Relaxed point defects in ZrSbIr (F-43m)

Each is one defect in a periodic cell, named by the atoms that it adds and removes. Nearby atoms may have rearranged, and its site needn't be the most stable one. Unless it was free, the lattice is the bulk crystal's, which may come from another functional.

One interstitial H atom (HIr16Sb16Zr16, charge +1), relaxed in r2SCAN+rVV10:
49
Lattice="-6.3112 6.3112 -6.3112 6.3112 6.3112 -6.3112 -6.3112 -6.3112 -6.3112" pbc="T T T"
Ir -7.865 4.721 -17.342
Sb -6.296 6.301 -15.764
Ir -4.72 4.722 -14.195
Sb -9.452 -0.01 -12.606
Sb -6.289 3.137 -12.608
Zr -3.164 3.133 -12.612
Zr -9.411 3.157 -12.65
Zr -6.296 6.291 -12.609
Sb -3.14 6.291 -12.606
Zr -3.138 9.444 -12.586
Ir -4.719 1.556 -11.031
Ir -7.869 4.707 -11.029
Ir -1.568 4.707 -11.032
Ir -4.718 7.866 -11.031
Sb -6.294 -0.021 -9.452
Zr -3.141 -0.021 -9.453
Sb -3.149 3.137 -9.451
Sb -6.296 6.291 -9.453
Zr -3.141 6.291 -9.453
Sb 0.015 6.294 -9.452
Sb -3.138 9.447 -9.461
Zr 0.018 9.448 -9.455
Zr -9.449 -0.016 -9.45
Zr -6.273 3.133 -9.449
Sb -9.372 3.151 -9.371
Zr -0.025 3.157 -9.412
Ir -4.718 -1.605 -7.881
Ir -7.861 1.545 -7.864
Ir -1.562 1.561 -7.876
Ir -4.718 4.721 -7.867
Ir 1.593 4.706 -7.87
Ir -1.564 7.872 -7.875
Sb -6.375 -3.159 -6.376
Zr -6.29 -0.023 -6.293
Sb -3.14 -0.017 -6.296
Sb -6.291 3.138 -6.291
Zr -3.143 3.137 -6.295
Sb 0.013 3.136 -6.287
Zr -6.299 6.294 -6.301
Zr 0.016 6.291 -6.297
Sb 3.17 6.29 -6.295
Ir -4.718 -4.674 -4.72
H -4.718 -3.034 -4.72
Ir -4.718 1.555 -4.72
Ir -1.571 4.721 -4.72
Zr 0.013 3.133 -3.164
Zr -3.145 -0.022 -3.146
Sb -3.145 3.138 -3.145
Ir -1.575 1.546 -1.575
